Relaxed structures from a DFT study of these cases:
- MoOCl4 adsorbed on a full inhibitor layer of trimethoxy(propyl)silane (bound by Si(nPr)(OMe)3 → SiC5H13O2* + CH2O* + ½ H2; 2.0 per nm²) on bare Mo(110)
- the reaction MoOCl4 → MoOCl3* + Cl* at a full inhibitor layer of trimethoxy(propyl)silane (bound by Si(nPr)(OMe)3 → SiC5H13O2* + CH2O* + ½ H2; 2.0 per nm²) on bare Mo(110)
- MoOCl4 adsorbed on a full inhibitor layer of trimethoxy(propyl)silane (bound by Si(nPr)(OMe)3 → SiC5H13O2* + CH2O* + ½ H2; 2.0 per nm²), less one molecule per cell, on bare Mo(110)
- the reaction MoOCl4 → MoOCl3* + Cl* at a full inhibitor layer of trimethoxy(propyl)silane (bound by Si(nPr)(OMe)3 → SiC5H13O2* + CH2O* + ½ H2; 2.0 per nm²), less one molecule per cell, on bare Mo(110)

They can include metastable forms and reference structures, such as a clean host or a free molecule. Learned potentials proposed many of the starting structures, and made any amorphous part.

A slab (C12Cl4H30Mo89O7Si2), relaxed in r2SCAN+rVV10 with the first 44 atoms held:
144
Lattice="12.9631 0 0 -6.1003 11.8623 0 0 0 27.5" pbc="T T F"
Mo 6.482 0 6
Mo 9.15 0.539 6
Mo 11.819 1.078 6
Mo 1.525 1.618 6
Mo 4.194 2.157 6
Mo 6.863 2.696 6
Mo 9.532 3.235 6
Mo -0.762 3.774 6
Mo 1.906 4.314 6
Mo 4.575 4.853 6
Mo 7.244 5.392 6
Mo -3.05 5.931 6
Mo -0.381 6.47 6
Mo 2.288 7.01 6
Mo 4.957 7.549 6
Mo 7.625 8.088 6
Mo -2.669 8.627 6
Mo 0 9.166 6
Mo 2.669 9.706 6
Mo 5.338 10.245 6
Mo -4.957 10.784 6
Mo -2.288 11.323 6
Mo 0 0 8.223
Mo 2.669 0.539 8.223
Mo 5.338 1.078 8.223
Mo 8.007 1.618 8.223
Mo 10.676 2.157 8.223
Mo 0.381 2.696 8.223
Mo 3.05 3.235 8.223
Mo 5.719 3.774 8.223
Mo 8.388 4.314 8.223
Mo -1.906 4.853 8.223
Mo 0.763 5.392 8.223
Mo 3.431 5.931 8.223
Mo 6.1 6.47 8.223
Mo 8.769 7.01 8.223
Mo -1.525 7.549 8.223
Mo 1.144 8.088 8.223
Mo 3.813 8.627 8.223
Mo 6.482 9.166 8.223
Mo -3.813 9.706 8.223
Mo -1.144 10.245 8.223
Mo 1.525 10.784 8.223
Mo 4.194 11.323 8.223
Mo 1.518 1.619 10.443
Mo 4.199 2.171 10.4
Mo -0.411 6.484 10.426
Mo 2.321 6.995 10.45
Mo 7.649 8.065 10.44
Mo -0.007 9.161 10.443
Mo -4.949 10.806 10.437
Mo -2.307 11.326 10.42
Mo 9.159 0.556 10.474
Mo 11.818 1.079 10.45
Mo 6.873 2.701 10.458
Mo 9.532 3.223 10.491
Mo -0.772 3.761 10.474
Mo 1.914 4.325 10.451
Mo 4.597 4.855 10.497
Mo 7.214 5.393 10.452
Mo 9.911 5.926 10.471
Mo 4.947 7.545 10.487
Mo -2.668 8.626 10.458
Mo 2.661 9.708 10.479
Mo 5.305 10.246 10.469
Mo 0.418 11.839 10.452
Mo 5.298 1.117 12.475
Mo 6.566 9.162 12.526
Mo 0.077 0.047 12.592
Mo 2.718 0.581 12.598
Mo 0.409 2.718 12.622
Mo 3.052 3.205 12.574
Mo 8.422 4.238 12.604
Mo 0.711 5.408 12.554
Mo 8.77 7.06 12.611
Mo -1.523 7.618 12.637
Mo 1.082 8.009 12.552
Mo -3.753 9.79 12.619
Mo -1.197 10.266 12.636
Mo 1.47 10.812 12.587
Mo 8.003 1.558 12.735
Mo 10.686 2.09 12.671
Mo 5.79 3.776 12.73
Mo -1.898 4.933 12.667
Mo 6.083 6.465 12.709
Mo 3.769 8.58 12.725
Mo 4.248 11.277 12.669
Mo 3.42 5.877 12.752
C 1.372 4.107 14.311
O 2.785 4.329 14.272
C -0.129 8.815 14.339
O 4.036 10.049 14.254
O 0.115 10.22 14.255
H 0.888 5.081 14.64
H 0.849 8.307 14.615
Cl 7.472 10.305 14.603
Mo 5.463 8.646 14.658
Si 5.912 1.744 14.787
Si 9.684 3.826 14.824
O 10.546 2.327 14.87
O -1.863 4.826 14.947
Cl 7.338 6.862 14.868
O 7.602 1.445 14.988
O 5.797 3.445 14.962
Cl 3.486 7.205 14.97
H 1.11 3.402 15.112
H 3.265 0.399 15.166
H -0.796 8.595 15.177
H -0.552 1.548 15.271
H -2.511 6.748 15.443
H 9.216 0.401 15.707
H -0.781 6.389 15.691
C 11.563 1.964 15.821
C -1.792 5.987 15.773
H 1.589 11.367 15.763
C 8.152 0.482 15.909
H 5.329 5.229 15.862
H 3.109 1.959 15.952
C 3.499 0.945 16.098
C 5.241 4.166 16.075
H 4.189 3.913 16.199
C 5.022 0.975 16.259
H 7.828 3.539 16.318
H -1.08 2.84 16.387
H -0.709 11.81 16.356
H 11.172 1.2 16.495
C 8.795 4.021 16.472
H 8.563 5.087 16.583
H -1.995 5.72 16.812
H 7.983 0.827 16.932
H 5.805 3.931 16.979
Cl 5.509 9.079 17.037
H 1.698 0.241 17.093
H 5.296 1.499 17.185
C 2.778 0.267 17.255
H -2.983 11.097 17.371
H 9.646 2.418 17.655
C 9.422 3.482 17.762
H 10.381 3.97 17.964
H 2.968 0.788 18.197
H 7.555 3.137 18.805
C 8.494 3.677 18.956
H 8.247 4.732 19.092
H 8.944 3.31 19.88

A slab (C12Cl4H30Mo89O7Si2), relaxed in r2SCAN+rVV10 with the first 44 atoms held:
144
Lattice="12.9631 0 0 -6.1003 11.8623 0 0 0 27.5" pbc="T T F"
Mo 6.482 0 6
Mo 9.15 0.539 6
Mo 11.819 1.078 6
Mo 1.525 1.618 6
Mo 4.194 2.157 6
Mo 6.863 2.696 6
Mo 9.532 3.235 6
Mo -0.762 3.774 6
Mo 1.906 4.314 6
Mo 4.575 4.853 6
Mo 7.244 5.392 6
Mo -3.05 5.931 6
Mo -0.381 6.47 6
Mo 2.288 7.01 6
Mo 4.957 7.549 6
Mo 7.625 8.088 6
Mo -2.669 8.627 6
Mo 0 9.166 6
Mo 2.669 9.706 6
Mo 5.338 10.245 6
Mo -4.957 10.784 6
Mo -2.288 11.323 6
Mo 0 0 8.223
Mo 2.669 0.539 8.223
Mo 5.338 1.078 8.223
Mo 8.007 1.618 8.223
Mo 10.676 2.157 8.223
Mo 0.381 2.696 8.223
Mo 3.05 3.235 8.223
Mo 5.719 3.774 8.223
Mo 8.388 4.314 8.223
Mo -1.906 4.853 8.223
Mo 0.763 5.392 8.223
Mo 3.431 5.931 8.223
Mo 6.1 6.47 8.223
Mo 8.769 7.01 8.223
Mo -1.525 7.549 8.223
Mo 1.144 8.088 8.223
Mo 3.813 8.627 8.223
Mo 6.482 9.166 8.223
Mo -3.813 9.706 8.223
Mo -1.144 10.245 8.223
Mo 1.525 10.784 8.223
Mo 4.194 11.323 8.223
Mo 11.826 1.092 10.434
Mo 1.517 1.605 10.447
Mo 4.199 2.161 10.415
Mo 1.907 4.319 10.45
Mo 7.217 5.383 10.413
Mo 9.897 5.9 10.437
Mo -0.405 6.481 10.408
Mo 7.638 8.061 10.44
Mo -2.297 11.325 10.428
Mo 9.121 0.558 10.467
Mo 6.863 2.704 10.476
Mo 9.54 3.221 10.479
Mo -0.766 3.756 10.462
Mo 4.571 4.856 10.488
Mo 2.307 7.008 10.478
Mo 4.96 7.545 10.48
Mo -2.671 8.638 10.458
Mo 0.018 9.189 10.462
Mo 2.693 9.709 10.468
Mo 5.342 10.252 10.455
Mo -4.953 10.771 10.479
Mo 0.407 11.845 10.457
Mo 5.293 1.067 12.505
Mo -1.537 7.569 12.511
Mo 2.712 0.558 12.617
Mo 0.41 2.746 12.62
Mo 3.052 3.188 12.589
Mo 8.378 4.335 12.618
Mo -1.924 4.937 12.635
Mo 0.709 5.415 12.563
Mo 6.031 6.437 12.623
Mo 8.669 6.988 12.604
Mo 1.064 8.035 12.588
Mo -3.704 9.751 12.595
Mo 4.253 11.436 12.553
Mo 0.087 0.077 12.714
Mo 8.001 1.619 12.696
Mo 10.666 2.212 12.712
Mo 5.761 3.778 12.7
Mo 3.386 5.898 12.71
Mo 3.881 8.616 12.734
Mo 6.514 9.207 12.673
Mo -1.115 10.231 12.656
Mo 1.609 10.598 12.827
O 3.42 10.229 14.003
C 1.393 4.092 14.311
O 2.799 4.364 14.259
O 0.111 10.454 14.418
Cl 8.261 8.555 14.529
C 0.928 9.332 14.527
Mo 5.403 10.511 14.507
H 0.888 5.06 14.629
H 0.344 8.371 14.607
Cl 4.463 7.008 14.653
Si 5.966 1.75 14.805
O 10.333 2.62 14.916
O 5.764 3.441 14.939
Si 9.555 4.162 14.851
O -1.909 5.05 14.884
O 7.664 1.539 14.958
H 1.166 3.393 15.128
Cl -5.588 11.784 15.166
H -2.143 7.084 15.288
H 1.654 9.413 15.34
H 3.272 0.549 15.508
H 9.282 0.435 15.579
H -0.532 6.387 15.589
C -1.605 6.201 15.662
C 8.293 0.699 15.94
H -0.807 2.764 15.907
H 7.446 6.048 15.902
H 11.328 1.195 16.021
C 11.187 2.272 16.016
H 4.186 4.249 16.013
C 5.267 4.148 16.086
H 5.721 5.132 16.102
H 1.617 11.648 16.09
C 5.198 0.988 16.342
H 3.335 2.108 16.301
C 3.672 1.069 16.389
H -0.603 11.798 16.351
C 8.783 4.482 16.544
H 8.931 6.644 16.558
H 8.011 3.718 16.692
C 8.169 5.876 16.705
H -1.873 6.028 16.706
Cl 4.905 9.977 16.787
H 8.377 1.244 16.883
H 10.721 2.576 16.954
H 5.54 3.606 16.992
H 5.636 1.443 17.242
H 9.531 4.318 17.331
C 3.094 0.44 17.65
H 2.004 0.492 17.661
H -2.723 11.25 17.718
C 7.519 6.095 18.066
H 7.048 7.078 18.122
H 6.755 5.342 18.269
H 3.468 0.944 18.544
H 8.261 6.029 18.866

A slab (C12Cl4H30Mo89O7Si2, net moment 0.9 μB), relaxed in r2SCAN+rVV10 with the first 44 atoms held:
144
Lattice="12.9631 0 0 -6.1003 11.8623 0 0 0 27.5" pbc="T T F"
Mo 6.482 0 6
Mo 9.15 0.539 6
Mo 11.819 1.078 6
Mo 1.525 1.618 6
Mo 4.194 2.157 6
Mo 6.863 2.696 6
Mo 9.532 3.235 6
Mo -0.762 3.774 6
Mo 1.906 4.314 6
Mo 4.575 4.853 6
Mo 7.244 5.392 6
Mo -3.05 5.931 6
Mo -0.381 6.47 6
Mo 2.288 7.01 6
Mo 4.957 7.549 6
Mo 7.625 8.088 6
Mo -2.669 8.627 6
Mo 0 9.166 6
Mo 2.669 9.706 6
Mo 5.338 10.245 6
Mo -4.957 10.784 6
Mo -2.288 11.323 6
Mo 0 0 8.223
Mo 2.669 0.539 8.223
Mo 5.338 1.078 8.223
Mo 8.007 1.618 8.223
Mo 10.676 2.157 8.223
Mo 0.381 2.696 8.223
Mo 3.05 3.235 8.223
Mo 5.719 3.774 8.223
Mo 8.388 4.314 8.223
Mo -1.906 4.853 8.223
Mo 0.763 5.392 8.223
Mo 3.431 5.931 8.223
Mo 6.1 6.47 8.223
Mo 8.769 7.01 8.223
Mo -1.525 7.549 8.223
Mo 1.144 8.088 8.223
Mo 3.813 8.627 8.223
Mo 6.482 9.166 8.223
Mo -3.813 9.706 8.223
Mo -1.144 10.245 8.223
Mo 1.525 10.784 8.223
Mo 4.194 11.323 8.223
Mo 1.515 1.622 10.443
Mo 4.199 2.171 10.4
Mo 7.216 5.391 10.449
Mo -0.408 6.484 10.426
Mo 7.645 8.068 10.449
Mo -0.005 9.163 10.443
Mo -4.947 10.809 10.434
Mo -2.309 11.326 10.421
Mo 0.414 11.843 10.45
Mo 9.151 0.563 10.46
Mo 11.814 1.072 10.461
Mo 6.872 2.701 10.459
Mo 9.534 3.225 10.492
Mo -0.772 3.762 10.474
Mo 1.916 4.326 10.453
Mo 4.598 4.855 10.498
Mo 9.911 5.928 10.47
Mo 2.323 6.999 10.453
Mo 4.941 7.545 10.488
Mo -2.667 8.627 10.46
Mo 2.665 9.713 10.478
Mo 5.302 10.252 10.466
Mo 5.296 1.116 12.48
Mo 1.106 8.023 12.55
Mo 6.553 9.169 12.497
Mo 0.077 0.035 12.594
Mo 2.705 0.573 12.592
Mo 0.409 2.717 12.623
Mo 3.055 3.205 12.575
Mo 8.433 4.231 12.606
Mo 0.715 5.409 12.552
Mo 8.778 7.049 12.607
Mo -1.509 7.619 12.634
Mo -3.766 9.778 12.617
Mo -1.206 10.272 12.636
Mo 1.471 10.81 12.582
Mo 8.008 1.556 12.731
Mo 10.692 2.095 12.672
Mo 5.789 3.771 12.726
Mo -1.889 4.935 12.669
Mo 6.099 6.455 12.711
Mo 3.794 8.592 12.733
Mo 4.212 11.281 12.686
Mo 3.429 5.875 12.759
O 4.237 10.022 14.244
O 0.112 10.211 14.246
C 1.382 4.104 14.308
O 2.795 4.323 14.277
C -0.136 8.805 14.334
H 0.897 5.081 14.629
H 0.84 8.301 14.617
Cl 7.437 10.218 14.619
Mo 5.507 8.505 14.735
Si 5.927 1.756 14.788
Si 9.697 3.815 14.828
O 10.558 2.314 14.874
O -1.851 4.817 14.946
Cl 7.384 6.786 14.863
O 7.615 1.447 14.99
O 5.819 3.455 14.969
Cl 3.433 7.209 14.976
H 1.114 3.405 15.112
H 3.249 0.478 15.174
H -0.805 8.591 15.174
H -0.524 1.565 15.259
H -2.492 6.734 15.469
H 9.225 0.404 15.719
H -0.758 6.374 15.686
H 1.599 11.361 15.747
C 11.583 1.952 15.817
C -1.768 5.971 15.781
C 8.156 0.477 15.907
H 5.491 5.233 15.945
H 3.144 2.017 16.008
C 3.511 0.99 16.118
H 4.192 4.037 16.127
C 5.27 4.178 16.086
C 5.036 0.979 16.256
H 7.839 3.561 16.34
H -0.718 11.803 16.323
H -1.076 2.823 16.399
H 11.206 1.168 16.477
C 8.822 4.014 16.484
H 8.621 5.084 16.609
H -1.953 5.694 16.821
H 7.974 0.812 16.931
H 5.742 3.832 17.007
H 1.71 0.294 17.116
Cl 5.545 8.888 17.111
H 5.335 1.472 17.191
C 2.792 0.294 17.265
H -2.988 11.115 17.348
H 9.649 2.382 17.646
C 9.451 3.45 17.763
H 10.424 3.915 17.956
H 3.003 0.785 18.218
H 7.589 3.149 18.827
C 8.544 3.661 18.97
H 8.327 4.722 19.117
H 8.996 3.276 19.886

A slab (C12Cl4H30Mo89O7Si2), relaxed in r2SCAN+rVV10 with the first 44 atoms held:
144
Lattice="12.9631 0 0 -6.1003 11.8623 0 0 0 27.5" pbc="T T F"
Mo 6.482 0 6
Mo 9.15 0.539 6
Mo 11.819 1.078 6
Mo 1.525 1.618 6
Mo 4.194 2.157 6
Mo 6.863 2.696 6
Mo 9.532 3.235 6
Mo -0.762 3.774 6
Mo 1.906 4.314 6
Mo 4.575 4.853 6
Mo 7.244 5.392 6
Mo -3.05 5.931 6
Mo -0.381 6.47 6
Mo 2.288 7.01 6
Mo 4.957 7.549 6
Mo 7.625 8.088 6
Mo -2.669 8.627 6
Mo 0 9.166 6
Mo 2.669 9.706 6
Mo 5.338 10.245 6
Mo -4.957 10.784 6
Mo -2.288 11.323 6
Mo 0 0 8.223
Mo 2.669 0.539 8.223
Mo 5.338 1.078 8.223
Mo 8.007 1.618 8.223
Mo 10.676 2.157 8.223
Mo 0.381 2.696 8.223
Mo 3.05 3.235 8.223
Mo 5.719 3.774 8.223
Mo 8.388 4.314 8.223
Mo -1.906 4.853 8.223
Mo 0.763 5.392 8.223
Mo 3.431 5.931 8.223
Mo 6.1 6.47 8.223
Mo 8.769 7.01 8.223
Mo -1.525 7.549 8.223
Mo 1.144 8.088 8.223
Mo 3.813 8.627 8.223
Mo 6.482 9.166 8.223
Mo -3.813 9.706 8.223
Mo -1.144 10.245 8.223
Mo 1.525 10.784 8.223
Mo 4.194 11.323 8.223
Mo 11.804 1.099 10.445
Mo 4.198 2.159 10.418
Mo 4.565 4.848 10.449
Mo 7.208 5.402 10.445
Mo 9.911 5.921 10.435
Mo -0.399 6.487 10.42
Mo -2.644 8.631 10.436
Mo 2.707 9.695 10.44
Mo 5.342 10.264 10.447
Mo 9.133 0.55 10.465
Mo 1.519 1.609 10.485
Mo 6.869 2.699 10.464
Mo 9.529 3.233 10.482
Mo -0.756 3.769 10.47
Mo 1.897 4.325 10.455
Mo 2.295 7.004 10.451
Mo 4.962 7.562 10.49
Mo 7.647 8.095 10.481
Mo 0.03 9.187 10.452
Mo -4.968 10.787 10.49
Mo -2.287 11.304 10.457
Mo 0.405 11.845 10.457
Mo 5.282 1.113 12.516
Mo -1.522 7.589 12.504
Mo 3.817 8.575 12.548
Mo 12.891 0.031 12.593
Mo 10.678 2.187 12.627
Mo 3.106 3.283 12.577
Mo 8.418 4.28 12.592
Mo -1.894 4.925 12.644
Mo 0.716 5.402 12.568
Mo 6.015 6.384 12.6
Mo 8.757 7.04 12.601
Mo 1.113 8.092 12.585
Mo -3.748 9.707 12.647
Mo 4.202 11.288 12.578
Mo 2.675 0.631 12.677
Mo 8.011 1.607 12.74
Mo 0.475 2.753 12.687
Mo 5.787 3.805 12.728
Mo 3.452 5.928 12.668
Mo 1.556 10.774 12.67
Mo 6.596 9.211 12.823
Mo -1.114 10.287 12.755
O 1.117 0.932 14.051
O 2.862 4.507 14.261
C 1.465 4.199 14.351
O 0.447 10.566 14.413
C 1.299 9.459 14.47
Cl 7.109 7.372 14.556
H 0.736 8.495 14.647
Mo -4.909 10.822 14.625
H 0.925 5.148 14.666
Cl 5.499 10.8 14.732
Si 5.945 1.828 14.824
Si 9.65 3.975 14.815
O 10.508 2.481 14.88
O 5.819 3.537 14.921
O -1.896 4.995 14.917
Cl -2.52 10.054 14.888
O 7.642 1.541 14.976
H 1.278 3.494 15.169
H -1.1 6.862 15.218
H 2.073 9.569 15.234
H -0.611 1.697 15.382
H -2.873 6.801 15.352
H 9.215 0.397 15.617
H 3.154 1.053 15.641
C -1.945 6.263 15.577
H 4.4 4.718 15.844
C 11.505 2.173 15.872
C 8.255 0.741 15.995
C 5.43 4.402 16
H 6.091 5.265 15.998
H 1.525 11.746 16.232
H 5.3 0.111 16.442
C 5.156 1.196 16.406
H 3.493 2.592 16.382
H -1.124 3.087 16.365
H 7.867 3.659 16.423
C 3.662 1.516 16.496
C 8.787 4.248 16.469
H 8.454 5.295 16.453
H 11.082 1.486 16.606
H -1.854 6.121 16.656
Cl 7.855 9.862 16.776
H 8.406 1.352 16.889
H 5.526 3.87 16.948
H 5.69 1.608 17.274
C 3.031 1.026 17.792
H 1.96 1.243 17.821
C 9.5 3.961 17.795
H 9.757 2.901 17.862
H 10.45 4.5 17.851
H -2.954 11.808 17.897
H 3.496 1.504 18.658
H 7.692 3.784 18.977
C 8.631 4.343 18.989
H 8.381 5.406 18.963
H 9.133 4.136 19.936
